Relaxed point defects in K2Sn2O3 (Pnma)

Each is one defect in a periodic cell, named by the atoms that it adds and removes. Nearby atoms may have rearranged, and its site needn't be the most stable one. Unless it was free, the lattice is the bulk crystal's, which may come from another functional.

O in place of one Sn atom (K16O25Sn15, charge +2), loosely relaxed in r2SCAN:
56
Lattice="0 5.9324 -8.7143 0 -5.9324 -8.7143 -13.0076 0 0" pbc="T T T"
O -10.163 -0.424 -16.685
O -2.906 -0.07 -15.186
Sn -1.547 -1.509 -14.675
K -5.175 1.428 -14.467
O -9.315 2.258 -13.958
K -11.007 -1.526 -13.535
O -10.695 2.057 -13.387
O -2.022 -1.473 -12.692
K -2.047 1.414 -12.59
Sn -4.024 -1.527 -12.165
K -7.719 -1.473 -11.572
Sn -11.465 1.415 -11.491
O -10.08 -2.975 -10.96
O -10.059 0.034 -11.014
O -3.609 -3.059 -10.863
O -3.594 2.876 -10.854
O -3.653 -0.128 -10.697
Sn -4.921 -4.518 -10.314
Sn -4.936 1.424 -10.326
K -1.402 -1.57 -10.075
K -1.331 4.362 -10.101
O -10.978 2.79 -9.979
Sn -10.08 4.5 -9.677
Sn -10.547 -1.47 -9.626
O -8.155 4.127 -9.259
K -8.403 -4.277 -9.183
K -8.413 1.384 -9.09
O -8.587 -1.557 -8.947
O -4.489 -4.404 -8.325
O -4.459 1.511 -8.341
K -4.471 -1.526 -8.204
K -4.492 4.394 -8.238
Sn -2.493 -4.472 -7.777
Sn -2.446 1.445 -7.827
K -11.677 1.666 -7.39
K -11.828 -4.382 -7.18
Sn -8.301 4.712 -7.212
Sn -8.078 -1.467 -6.985
O -9.33 0.1 -6.654
O -9.304 3.052 -6.657
O -9.524 -3.049 -6.555
O -2.851 -0.069 -6.501
O -2.797 2.863 -6.371
O -2.884 -3.07 -6.309
Sn -1.553 -1.553 -5.966
K -5.035 1.423 -5.72
Sn -8.893 1.577 -5.273
K -11.127 -1.225 -5.03
O -10.887 1.589 -4.713
O -1.984 -1.438 -3.97
K -1.978 1.439 -3.865
Sn -3.971 -1.511 -3.433
K -7.422 -1.206 -3.124
Sn -11.378 1.455 -2.747
O -10.071 -0.228 -2.513
O -3.622 -0.13 -1.938

O in place of one Sn atom (K16O25Sn15, charge -2), loosely relaxed in r2SCAN:
56
Lattice="0 5.9324 -8.7143 0 -5.9324 -8.7143 -13.0076 0 0" pbc="T T T"
O -9.633 0.025 -16.108
O -2.865 -0.092 -15.019
Sn -1.561 -1.617 -14.549
K -5.158 1.464 -14.414
K -11.032 -0.931 -13.93
O -12 1.523 -13.081
K -1.724 1.371 -12.669
O -2.01 -1.552 -12.557
K -7.86 -1.702 -12.126
Sn -3.98 -1.58 -11.985
O -10.042 -0.141 -11.16
O -10.043 -3.13 -11.123
Sn -11.6 1.341 -11.141
O -3.417 2.763 -10.91
O -10.275 2.866 -10.875
O -3.557 -3.135 -10.713
O -3.574 -0.216 -10.497
Sn -4.813 1.396 -10.316
Sn -4.888 -4.596 -10.178
K -1.13 -1.574 -9.965
K -1.219 4.27 -10.037
Sn -10.283 -1.616 -9.849
K -8.357 1.455 -9.516
K -8.418 -4.603 -9.449
Sn -10.511 4.356 -9.341
O -8.492 -1.792 -9.004
O -8.454 4.061 -9.046
O -11.801 -1.713 -8.658
O -4.436 1.611 -8.327
O -4.379 -4.473 -8.211
K -4.411 -1.621 -8.203
K -4.512 4.409 -8.043
Sn -2.373 -4.547 -7.654
Sn -2.466 1.469 -7.693
K -11.673 0.687 -7.315
Sn -8.039 4.782 -7.15
Sn -7.861 -1.218 -7.06
O -8.967 0.565 -7.122
K -10.976 -3.742 -6.825
O -2.939 -0.111 -6.47
O -2.771 -3.085 -6.243
O -2.928 2.814 -6.187
Sn -1.517 -1.494 -5.9
O -8.995 -2.186 -5.784
K -5.222 1.259 -5.786
O -8.932 3.438 -5.836
Sn -8.829 1.462 -5.276
O -10.813 1.167 -4.796
K -11.157 -1.745 -4.372
O -1.985 -1.361 -3.913
K -1.968 1.426 -3.736
Sn -3.956 -1.566 -3.349
K -8.125 -1.715 -3.207
Sn -11.427 1.339 -2.851
O -10.213 -0.151 -2.137
O -3.612 -0.238 -1.803

O in place of one Sn atom (K16O25Sn15, charge +1, atomic moments summing to 0.7 μB), loosely relaxed in r2SCAN:
56
Lattice="0 5.9324 -8.7143 0 -5.9324 -8.7143 -13.0076 0 0" pbc="T T T"
O -10.013 -0.278 -16.443
O -2.884 -0.096 -15.178
Sn -1.532 -1.54 -14.642
K -5.201 1.383 -14.491
K -10.899 -1.43 -13.702
O -10.671 2.08 -13.408
O -2.044 -1.48 -12.672
K -2.037 1.395 -12.557
Sn -4.034 -1.545 -12.136
K -7.737 -1.507 -11.605
Sn -11.437 1.408 -11.516
O -10.028 -0.019 -11.122
O -10.076 -2.972 -10.999
O -3.607 -3.085 -10.85
O -3.602 2.853 -10.821
O -3.655 -0.16 -10.655
Sn -4.929 -4.534 -10.282
Sn -4.937 1.397 -10.288
K -1.354 -1.613 -10.095
K -1.29 4.367 -10.095
O -10.835 2.647 -10.04
Sn -10.538 -1.456 -9.697
Sn -10.441 4.617 -9.525
K -8.455 -4.352 -9.275
O -8.426 4.177 -9.331
K -8.489 1.467 -9.162
O -8.585 -1.57 -8.998
O -4.453 -4.41 -8.306
O -4.449 1.493 -8.31
K -4.458 -1.551 -8.19
K -4.48 4.374 -8.199
Sn -2.464 -4.487 -7.751
Sn -2.436 1.428 -7.798
K -11.605 1.669 -7.443
Sn -8.207 4.683 -7.328
K -11.759 -4.314 -7.192
Sn -8.031 -1.44 -7.056
O -9.285 0.108 -6.686
O -9.234 3.049 -6.676
O -9.487 -2.962 -6.534
O -2.853 -0.093 -6.482
O -2.87 -3.1 -6.273
O -2.799 2.838 -6.335
Sn -1.555 -1.568 -5.92
K -5.066 1.398 -5.708
Sn -8.861 1.587 -5.298
O -9.281 -3.491 -5.18
K -11.068 -1.201 -4.996
O -10.86 1.609 -4.779
O -2.031 -1.453 -3.941
K -1.98 1.413 -3.839
Sn -4.017 -1.534 -3.389
K -7.696 -1.327 -3.101
Sn -11.401 1.491 -2.816
O -10.121 -0.134 -2.453
O -3.635 -0.151 -1.906

O in place of one Sn atom (K16O25Sn15, charge -1, atomic moments summing to 0.7 μB), loosely relaxed in r2SCAN:
56
Lattice="0 5.9324 -8.7143 0 -5.9324 -8.7143 -13.0076 0 0" pbc="T T T"
O -9.931 -0.191 -16.354
Sn -8.132 -1.068 -15.829
O -2.858 -0.113 -15.049
Sn -1.56 -1.632 -14.571
K -5.088 1.475 -14.39
K -11.085 -0.997 -13.758
O -11.951 1.543 -13.002
K -1.731 1.363 -12.677
O -1.988 -1.55 -12.574
K -7.809 -1.657 -12.072
Sn -3.961 -1.591 -12.001
O -10.041 -3.052 -11.148
O -10.054 -0.065 -11.095
Sn -11.636 1.372 -11.06
O -3.44 2.739 -10.938
O -10.302 2.943 -10.761
O -3.537 -3.155 -10.74
O -3.576 -0.233 -10.503
Sn -4.822 1.373 -10.323
Sn -4.874 -4.602 -10.194
K -1.16 -1.609 -9.953
K -1.286 4.254 -10.041
Sn -10.284 -1.579 -9.824
K -8.34 -4.482 -9.481
K -8.32 1.443 -9.457
Sn -10.314 4.483 -9.364
O -8.487 -1.76 -9.001
O -8.312 4.082 -9.017
O -11.801 -1.723 -8.677
O -4.449 1.603 -8.332
O -4.378 -4.49 -8.221
K -4.417 -1.633 -8.205
K -4.53 4.401 -8.06
Sn -2.367 -4.565 -7.682
Sn -2.471 1.462 -7.715
K -11.703 0.616 -7.278
O -8.985 0.558 -7.084
Sn -7.89 -1.239 -7.03
K -11.131 -3.774 -6.844
O -2.922 -0.127 -6.493
O -2.752 -3.103 -6.266
O -2.924 2.8 -6.197
Sn -1.514 -1.509 -5.902
O -9.073 -2.264 -5.832
K -5.182 1.214 -5.765
O -8.916 3.478 -5.85
Sn -8.804 1.485 -5.263
O -10.791 1.214 -4.79
K -11.166 -1.727 -4.362
O -1.998 -1.379 -3.919
K -1.962 1.41 -3.762
Sn -3.973 -1.583 -3.366
K -8.052 -1.763 -3.311
Sn -11.397 1.391 -2.853
O -10.122 -0.08 -2.135
O -3.628 -0.264 -1.811

O in place of one Sn atom (K16O25Sn15, charge -3, atomic moments summing to 0.6 μB), loosely relaxed in r2SCAN:
56
Lattice="0 5.9324 -8.7143 0 -5.9324 -8.7143 -13.0076 0 0" pbc="T T T"
O -9.605 0.016 -16.114
O -2.862 -0.107 -14.995
Sn -1.551 -1.625 -14.51
K -5.172 1.457 -14.402
K -10.979 -0.89 -13.883
O -12.02 1.582 -13.133
K -1.686 1.363 -12.658
O -2.028 -1.549 -12.528
K -7.925 -1.668 -12.018
Sn -3.992 -1.602 -11.957
O -9.943 -0.018 -11.317
O -10.041 -3.138 -11.179
Sn -11.552 1.379 -11.199
O -3.429 2.7 -10.934
O -10.231 2.928 -10.935
O -3.576 -3.197 -10.731
O -3.603 -0.268 -10.437
Sn -4.826 1.361 -10.281
Sn -4.909 -4.637 -10.146
K -1.185 4.207 -10.052
Sn -10.568 -1.541 -9.994
K -1.077 -1.582 -9.937
K -8.394 1.412 -9.561
K -8.497 -4.468 -9.407
Sn -10.477 4.369 -9.374
O -8.736 -1.693 -9.076
O -8.426 4.036 -9.054
O -11.849 -1.807 -8.475
O -4.412 1.631 -8.305
O -4.37 -4.487 -8.188
K -4.396 -1.659 -8.174
K -4.506 4.4 -8.001
Sn -2.451 1.454 -7.661
Sn -2.358 -4.567 -7.637
K -11.603 0.656 -7.352
Sn -7.923 -1.213 -7.21
Sn -8.025 4.769 -7.162
O -8.907 0.631 -7.109
K -10.918 -3.734 -6.845
O -2.955 -0.127 -6.456
O -2.76 -3.098 -6.233
O -2.91 2.792 -6.146
Sn -1.515 -1.496 -5.863
O -8.932 -2.166 -5.804
K -5.245 1.243 -5.792
O -8.907 3.448 -5.828
Sn -8.776 1.478 -5.248
O -10.768 1.136 -4.833
K -11.116 -1.709 -4.438
O -2.04 -1.367 -3.886
K -1.945 1.409 -3.715
Sn -3.994 -1.601 -3.319
K -8.102 -1.672 -3.219
Sn -11.396 1.335 -2.887
O -10.157 -0.121 -2.131
O -3.653 -0.305 -1.745

K in place of one O atom (K17O23Sn16, charge +1), loosely relaxed in r2SCAN:
56
Lattice="0 5.9324 -8.7143 0 -5.9324 -8.7143 -13.0076 0 0" pbc="T T T"
O -9.478 0.037 -15.556
O -2.818 -0.052 -15.279
Sn -1.571 -1.567 -14.663
K -5.251 1.418 -14.588
Sn -8.862 1.423 -14.098
K -10.997 -1.591 -13.838
K -2.082 1.414 -13.142
O -1.969 -1.309 -12.672
Sn -3.948 -1.357 -12.047
Sn -11.032 1.455 -12.041
K -7.782 -1.383 -11.726
O -10.059 3.184 -11.478
O -10.238 -2.744 -11.306
O -3.589 -3.007 -10.877
O -9.867 0.186 -10.915
O -3.393 -0.064 -10.506
O -3.426 2.935 -10.483
Sn -4.92 -4.496 -10.406
K -1.166 1.489 -10.392
K -1.202 -1.977 -10.19
Sn -4.798 1.418 -10.158
K -1.19 4.901 -10.149
Sn -10.55 4.384 -9.889
Sn -10.542 -1.375 -9.789
K -8.468 -4.452 -9.422
O -8.584 4.406 -9.27
K -8.358 1.536 -9.19
O -8.609 -1.691 -9.146
O -4.445 -4.468 -8.425
K -4.492 4.39 -8.168
K -4.514 -1.522 -8.126
O -4.5 1.416 -8.127
Sn -2.459 -4.473 -7.913
K -11.565 -4.372 -7.55
K -11.593 1.472 -7.452
Sn -2.559 1.417 -7.446
Sn -8.095 4.518 -7.286
Sn -8.121 -1.573 -7.169
O -9.327 0.052 -6.821
O -9.325 2.956 -6.782
O -9.535 -2.938 -6.566
O -2.837 -3.017 -6.509
O -2.991 -0.053 -6.095
O -3.004 2.906 -6.115
Sn -1.564 -1.516 -5.912
K -5.301 1.443 -5.565
Sn -8.938 1.492 -5.398
K -11.017 -1.32 -4.974
O -10.943 1.477 -4.873
O -1.955 -1.757 -3.914
K -2.054 1.438 -3.88
Sn -3.942 -1.696 -3.307
K -7.737 -1.458 -3.106
Sn -11.483 1.598 -2.913
O -10.199 0.145 -2.288
O -3.579 -0.058 -2.119

K in place of one O atom (K17O23Sn16, charge +3), loosely relaxed in r2SCAN:
56
Lattice="0 5.9324 -8.7143 0 -5.9324 -8.7143 -13.0076 0 0" pbc="T T T"
O -9.635 -0.181 -16.211
O -2.914 0.026 -15.168
Sn -1.581 -1.436 -14.663
Sn -9.142 1.082 -14.564
K -5.177 1.457 -14.471
K -11.128 -1.769 -13.875
O -11.005 1.107 -13.63
O -2.032 -1.37 -12.674
K -2.15 1.511 -12.572
Sn -4.029 -1.44 -12.142
K -7.673 -1.601 -11.666
Sn -11.574 1.091 -11.717
K -8.093 2.285 -11.573
O -10.131 -2.725 -11.142
O -9.883 0.339 -10.938
O -3.614 -2.959 -10.828
O -3.652 -0.042 -10.677
O -3.647 2.974 -10.715
Sn -4.948 -4.381 -10.279
Sn -4.935 1.47 -10.245
K -1.421 -1.518 -10.055
K -1.423 4.481 -10.03
Sn -10.475 -1.32 -9.687
O -8.645 3.89 -9.418
K -8.462 -4.166 -9.27
Sn -10.521 4.714 -9.323
O -8.54 -1.474 -9.019
K -8.221 1.187 -8.685
O -4.525 -4.324 -8.301
O -4.496 1.501 -8.262
K -4.439 4.45 -8.189
K -4.526 -1.448 -8.107
Sn -2.533 -4.387 -7.777
Sn -2.473 1.486 -7.752
K -12.098 -4.223 -7.416
Sn -8.049 4.284 -7.447
K -11.762 1.359 -7.31
Sn -8.166 -1.677 -6.995
O -9.636 -3.137 -6.813
O -9.306 2.858 -6.704
O -9.391 -0.098 -6.556
O -2.888 0.024 -6.371
O -2.847 2.95 -6.355
O -2.916 -2.993 -6.305
Sn -1.613 -1.482 -5.885
K -5.061 1.552 -5.647
Sn -8.957 1.441 -5.244
K -11.187 -1.393 -5.013
O -10.934 1.422 -4.671
O -2.086 -1.44 -3.904
K -2.013 1.485 -3.806
Sn -4.077 -1.484 -3.362
K -7.504 -0.49 -2.74
Sn -11.426 1.607 -2.692
O -10.066 0.159 -2.029
O -3.718 -0.033 -1.945

K in place of one O atom (K17O23Sn16, charge -1, atomic moments summing to 0.9 μB), loosely relaxed in r2SCAN:
56
Lattice="0 5.9324 -8.7143 0 -5.9324 -8.7143 -13.0076 0 0" pbc="T T T"
O -9.534 -0.115 -15.908
O -2.905 0.046 -14.998
Sn -1.573 -1.443 -14.515
Sn -8.944 1.208 -14.423
K -5.231 1.621 -14.343
K -10.959 -1.526 -13.68
O -10.808 1.302 -13.576
O -2.096 -1.433 -12.548
K -2.039 1.52 -12.507
Sn -4.069 -1.437 -11.985
K -7.784 -1.617 -11.709
Sn -11.475 1.542 -11.549
K -8.193 2.226 -11.507
O -10.162 -2.897 -11.196
O -9.865 0.141 -11.05
O -3.669 2.97 -10.846
O -3.661 -2.94 -10.645
O -3.634 -0.013 -10.556
Sn -4.954 1.515 -10.211
Sn -4.983 -4.408 -10.115
K -1.221 -1.304 -10.055
K -1.354 4.381 -10.089
Sn -10.846 4.14 -10.044
Sn -10.5 -1.385 -9.794
O -8.773 3.933 -9.513
K -8.757 -4.366 -9.298
O -8.537 -1.545 -9.136
K -8.464 1.191 -8.788
O -4.453 1.686 -8.25
O -4.471 -4.33 -8.156
K -4.472 -1.459 -8.138
K -4.492 4.518 -8.043
Sn -2.462 1.582 -7.695
Sn -2.478 -4.382 -7.621
Sn -8.184 4.332 -7.581
K -11.816 -4.683 -7.424
K -11.71 1.512 -7.426
Sn -8.038 -1.652 -7.113
O -9.434 -3.16 -6.947
O -9.333 2.857 -6.752
O -9.351 -0.1 -6.666
O -2.924 0.03 -6.446
O -2.877 -2.955 -6.19
O -2.872 2.955 -6.208
Sn -1.584 -1.4 -5.833
K -5.172 1.476 -5.706
Sn -8.986 1.422 -5.326
K -10.991 -1.61 -5.118
O -10.985 1.486 -4.86
O -2.144 -1.243 -3.886
K -2.036 1.556 -3.665
Sn -4.117 -1.348 -3.323
Sn -11.472 1.464 -2.875
K -7.617 -0.555 -2.792
O -10.166 -0.059 -2.449
O -3.715 -0.048 -1.755

K in place of one O atom (K17O23Sn16, charge +2, atomic moments summing to 0.6 μB), loosely relaxed in r2SCAN:
56
Lattice="0 5.9324 -8.7143 0 -5.9324 -8.7143 -13.0076 0 0" pbc="T T T"
O -9.541 0.039 -15.555
O -2.817 -0.05 -15.29
Sn -1.566 -1.559 -14.664
K -5.19 1.415 -14.603
Sn -8.858 1.418 -14.212
K -11.046 -1.649 -13.85
K -2.128 1.421 -13.166
O -1.959 -1.291 -12.67
Sn -3.946 -1.346 -12.059
Sn -10.901 1.455 -12.021
K -7.749 -1.422 -11.679
O -10.046 3.191 -11.478
O -10.233 -2.733 -11.295
O -3.602 -3.003 -10.897
O -9.858 0.209 -10.846
O -3.395 -0.058 -10.511
O -3.423 2.928 -10.49
Sn -4.922 -4.495 -10.417
K -1.17 1.476 -10.45
K -1.242 -1.992 -10.165
Sn -4.803 1.42 -10.158
K -1.219 4.91 -10.137
Sn -10.557 4.395 -9.871
Sn -10.544 -1.397 -9.757
K -8.447 -4.448 -9.484
O -8.597 4.41 -9.251
O -8.615 -1.703 -9.12
K -8.323 1.53 -9.116
O -4.449 -4.467 -8.436
K -4.483 4.383 -8.176
K -4.499 -1.514 -8.135
O -4.5 1.417 -8.128
Sn -2.462 -4.475 -7.928
K -11.643 -4.378 -7.657
Sn -2.552 1.422 -7.457
K -11.61 1.461 -7.414
Sn -8.111 4.513 -7.274
Sn -8.138 -1.574 -7.149
O -9.323 0.049 -6.801
O -9.325 2.954 -6.767
O -9.595 -2.956 -6.568
O -2.828 -3.013 -6.528
O -2.967 -0.046 -6.098
O -2.986 2.908 -6.118
Sn -1.552 -1.517 -5.918
K -5.272 1.448 -5.544
Sn -8.928 1.493 -5.376
K -11.047 -1.28 -4.962
O -10.932 1.48 -4.853
O -1.944 -1.772 -3.919
K -2.047 1.441 -3.888
Sn -3.937 -1.707 -3.321
K -7.71 -1.4 -3.072
Sn -11.487 1.604 -2.899
O -10.205 0.139 -2.277
O -3.59 -0.061 -2.139

K in place of one Sn atom (K17O24Sn15, charge -1), loosely relaxed in r2SCAN:
56
Lattice="0 5.9324 -8.7143 0 -5.9324 -8.7143 -13.0076 0 0" pbc="T T T"
O -2.83 -0.081 -15.202
O -9.133 0.058 -15.231
Sn -1.556 -1.601 -14.664
K -5.025 1.432 -14.443
K -11.006 -1.149 -13.495
K -8.945 1.681 -13.252
O -11.837 1.571 -13.167
K -1.647 1.429 -12.835
O -2.035 -1.472 -12.676
Sn -4.018 -1.567 -12.127
K -7.768 -1.911 -11.753
O -10.241 -2.763 -11.319
Sn -11.576 1.634 -11.182
O -3.45 2.712 -11.192
O -10.192 3.235 -11.169
O -10.047 0.185 -11.094
O -3.604 -3.158 -10.885
O -3.678 -0.245 -10.575
Sn -4.867 1.421 -10.475
Sn -4.941 -4.602 -10.312
K -1.302 4.275 -10.216
K -1.259 -1.515 -10.105
Sn -10.471 -1.38 -9.789
Sn -10.52 4.478 -9.514
K -8.384 1.517 -9.317
O -8.484 -1.529 -9.242
O -8.542 4.26 -8.965
K -8.46 -4.387 -8.678
O -4.472 1.71 -8.495
O -4.441 -4.473 -8.337
K -4.57 -1.61 -8.3
K -4.574 4.434 -8.101
Sn -2.511 1.51 -7.856
Sn -2.418 -4.515 -7.841
K -11.66 1.584 -7.263
Sn -8.055 -1.354 -7.204
K -11.35 -4.41 -7.029
O -9.236 0.328 -7.011
Sn -8.08 4.379 -6.94
O -3.027 -0.098 -6.691
O -9.366 -2.683 -6.565
O -2.8 -3.084 -6.394
O -2.906 2.819 -6.292
O -9.541 3.089 -6.271
Sn -1.6 -1.445 -6.092
K -5.276 1.359 -5.93
Sn -8.983 1.408 -5.287
K -11.162 -1.636 -4.909
O -10.909 1.052 -4.65
O -2.058 -1.296 -4.104
K -1.95 1.447 -3.861
Sn -4.021 -1.549 -3.522
K -7.878 -0.972 -2.763
Sn -11.419 1.5 -2.718
O -3.709 -0.285 -1.906
O -10.049 0.29 -1.789

Sn in place of one O atom (K16O23Sn17, charge +2), loosely relaxed in r2SCAN:
56
Lattice="0 5.9324 -8.7143 0 -5.9324 -8.7143 -13.0076 0 0" pbc="T T T"
O -9.551 -0.104 -16.054
O -2.944 0.01 -15.032
Sn -1.624 -1.513 -14.668
Sn -9.052 1.124 -14.422
K -5.224 1.571 -14.367
K -11.15 -1.642 -13.868
O -10.955 1.038 -13.609
O -2.064 -1.581 -12.68
K -2.109 1.436 -12.589
Sn -4.045 -1.554 -12.116
K -7.66 -1.386 -11.651
Sn -11.559 1.448 -11.694
Sn -8.733 2.414 -11.338
O -10.09 -2.613 -11.117
O -3.677 2.921 -10.81
O -3.628 -2.991 -10.703
O -3.624 -0.075 -10.749
O -9.776 0.638 -10.728
Sn -4.959 1.414 -10.349
Sn -4.959 -4.446 -10.2
K -1.333 -1.46 -10.107
K -1.477 4.351 -10.004
Sn -10.824 4.466 -9.956
Sn -10.383 -1.204 -9.631
O -8.922 3.693 -9.536
K -8.537 -4.209 -9.262
O -8.446 -1.444 -8.986
K -7.776 1.157 -8.469
O -4.583 1.436 -8.331
O -4.514 -4.396 -8.223
K -4.488 -1.516 -8.156
K -4.533 4.466 -8.145
Sn -2.542 1.457 -7.818
Sn -2.522 -4.448 -7.685
Sn -8.197 4.318 -7.584
K -11.93 -4.51 -7.444
K -11.635 1.429 -7.377
Sn -8.091 -1.687 -6.952
O -9.556 -3.12 -6.763
O -9.351 2.885 -6.737
O -9.285 -0.068 -6.501
O -2.942 2.945 -6.46
O -2.898 0.002 -6.416
O -2.895 -2.998 -6.27
Sn -1.591 -1.472 -5.887
K -5.053 1.491 -5.648
Sn -8.948 1.541 -5.242
K -11.101 -1.402 -5.046
O -10.933 1.546 -4.712
O -2.063 -1.397 -3.902
K -1.979 1.457 -3.703
Sn -4.058 -1.461 -3.386
K -7.463 -0.551 -2.927
Sn -11.376 1.702 -2.73
O -10.051 0.139 -2.246
O -3.705 -0.08 -1.89

Sn in place of one O atom (K16O23Sn17, charge +4), loosely relaxed in r2SCAN:
56
Lattice="0 5.9324 -8.7143 0 -5.9324 -8.7143 -13.0076 0 0" pbc="T T T"
O -9.575 -0.048 -15.497
O -2.93 0.038 -15.278
Sn -1.67 -1.514 -14.89
K -5.176 1.478 -14.578
Sn -9.212 1.325 -14.084
K -11.251 -1.631 -13.687
O -11.055 1.192 -13.176
O -2.085 -1.48 -12.882
K -2.132 1.47 -12.803
Sn -4.089 -1.587 -12.418
K -7.518 -1.86 -11.543
Sn -8.004 2.03 -11.546
Sn -11.249 1.371 -11.178
O -3.87 2.905 -11.113
O -3.646 -3 -10.994
O -3.881 -0.111 -10.968
O -9.994 -2.728 -10.917
O -9.332 0.549 -10.738
Sn -5.046 1.424 -10.544
Sn -5.01 -4.388 -10.41
K -1.508 -1.532 -10.22
K -1.61 4.437 -10.193
Sn -10.2 -1.227 -9.559
Sn -10.268 4.397 -9.56
K -8.455 -4.334 -8.96
O -8.338 4.392 -8.985
O -8.353 -1.521 -8.784
O -4.847 1.492 -8.547
O -4.549 -4.363 -8.436
K -7.874 1.316 -8.334
K -4.669 4.555 -8.302
K -4.688 -1.534 -8.23
Sn -2.721 1.484 -8.032
Sn -2.546 -4.403 -7.925
K -12.022 -4.431 -7.255
K -11.783 1.441 -7.203
Sn -8.091 4.428 -6.928
Sn -8.168 -1.613 -6.719
O -3.041 2.972 -6.671
O -3.053 0.032 -6.641
O -9.43 2.91 -6.603
O -9.679 -3.035 -6.52
O -2.923 -2.975 -6.486
O -9.432 -0.03 -6.436
Sn -1.686 -1.405 -6.099
K -5.161 1.54 -5.756
Sn -9.052 1.521 -5.116
K -11.258 -1.326 -4.848
O -11.019 1.513 -4.508
O -2.173 -1.377 -4.11
K -1.966 1.462 -3.864
Sn -4.183 -1.41 -3.664
K -7.509 -0.535 -2.774
Sn -11.388 1.671 -2.504
O -3.861 -0.098 -2.109
O -10.073 0.122 -1.958

Sn in place of one O atom (K16O23Sn17, charge -2), loosely relaxed in r2SCAN:
56
Lattice="0 5.9324 -8.7143 0 -5.9324 -8.7143 -13.0076 0 0" pbc="T T T"
O -9.416 0.028 -15.698
O -2.917 -0.011 -14.986
Sn -1.567 -1.509 -14.548
K -5.303 1.463 -14.443
Sn -9.32 1.454 -14.145
K -10.941 -1.655 -13.777
Sn -12.234 1.426 -13.655
O -2.095 -1.495 -12.567
K -2.247 1.467 -12.541
Sn -4.058 -1.524 -12
K -7.792 -1.225 -11.817
O -9.977 -2.894 -11.251
O -10.036 3.032 -11.111
O -9.997 0.067 -10.965
Sn -11.528 1.53 -10.991
O -3.579 -2.962 -10.619
O -3.68 -0.045 -10.602
O -3.667 2.967 -10.636
Sn -4.889 -4.465 -10.164
Sn -4.989 1.472 -10.176
K -1.213 -1.213 -10.094
K -1.215 4.162 -10.072
Sn -10.4 -1.503 -9.754
Sn -10.395 4.502 -9.753
K -8.365 -4.429 -9.404
O -8.378 -1.55 -9.225
K -8.49 1.523 -9.225
O -8.367 4.45 -9.24
O -4.435 -4.435 -8.19
O -4.558 1.494 -8.188
K -11.562 -4.434 -8.057
K -4.421 -1.511 -8.103
K -4.412 4.455 -8.106
Sn -2.411 -4.446 -7.589
Sn -2.563 1.477 -7.552
K -11.725 1.429 -7.37
Sn -8.001 -1.567 -7.221
Sn -7.99 4.542 -7.238
O -9.421 -2.973 -6.89
O -9.258 0.022 -6.846
O -9.234 2.949 -6.819
O -2.925 -2.982 -6.23
O -3.024 0.008 -6.199
O -3.016 2.927 -6.174
Sn -1.574 -1.473 -5.831
K -5.229 1.47 -5.59
Sn -8.835 1.472 -5.455
K -10.921 -1.38 -4.958
O -10.826 1.464 -4.893
O -2.079 -1.449 -3.843
K -1.993 1.477 -3.702
Sn -4.044 -1.456 -3.278
K -7.774 -1.651 -3.116
Sn -11.29 1.513 -2.915
O -9.95 0.042 -2.445
O -3.574 -0.048 -1.855

Sn in place of one O atom (K16O23Sn17, charge +3, atomic moments summing to 0.6 μB), loosely relaxed in r2SCAN:
56
Lattice="0 5.9324 -8.7143 0 -5.9324 -8.7143 -13.0076 0 0" pbc="T T T"
O -9.538 -0.262 -16.363
O -2.965 0.046 -15.112
Sn -1.661 -1.476 -14.716
Sn -9.069 0.978 -14.562
K -5.23 1.576 -14.432
K -11.248 -1.795 -13.865
O -10.91 0.806 -13.672
O -2.115 -1.482 -12.725
K -2.153 1.477 -12.628
Sn -4.108 -1.523 -12.216
Sn -11.364 1.337 -11.759
K -7.655 -1.459 -11.674
Sn -8.504 2.335 -11.287
O -10.042 -2.618 -11.064
O -3.658 -2.927 -10.78
O -3.809 -0.01 -10.842
O -9.583 0.573 -10.751
O -3.752 2.986 -10.841
Sn -5.034 1.516 -10.364
Sn -4.96 -4.406 -10.282
K -1.432 -1.422 -10.138
K -1.456 4.403 -10.059
Sn -10.32 -1.202 -9.605
O -8.811 3.601 -9.551
Sn -10.607 4.744 -9.39
K -8.389 -4.147 -9.262
O -8.417 -1.48 -8.887
K -7.743 1.028 -8.363
O -4.681 1.467 -8.361
O -4.548 -4.355 -8.295
K -4.554 -1.499 -8.18
K -4.503 4.521 -8.209
Sn -2.604 1.488 -7.868
Sn -2.553 -4.406 -7.76
Sn -8.082 4.17 -7.552
K -12.08 -4.246 -7.327
K -11.663 1.322 -7.319
O -9.614 -3.219 -6.762
Sn -8.146 -1.762 -6.84
O -9.345 2.822 -6.723
O -2.936 0.029 -6.47
O -2.972 2.966 -6.498
O -9.346 -0.147 -6.404
O -2.916 -2.971 -6.322
Sn -1.619 -1.442 -5.943
K -5.072 1.533 -5.639
Sn -8.951 1.491 -5.194
K -11.153 -1.336 -4.806
O -10.914 1.485 -4.6
O -2.071 -1.385 -3.953
K -1.961 1.507 -3.726
Sn -4.069 -1.394 -3.448
K -7.469 -0.538 -2.886
Sn -11.333 1.703 -2.608
O -3.679 -0.021 -1.959
O -9.992 0.189 -2.034
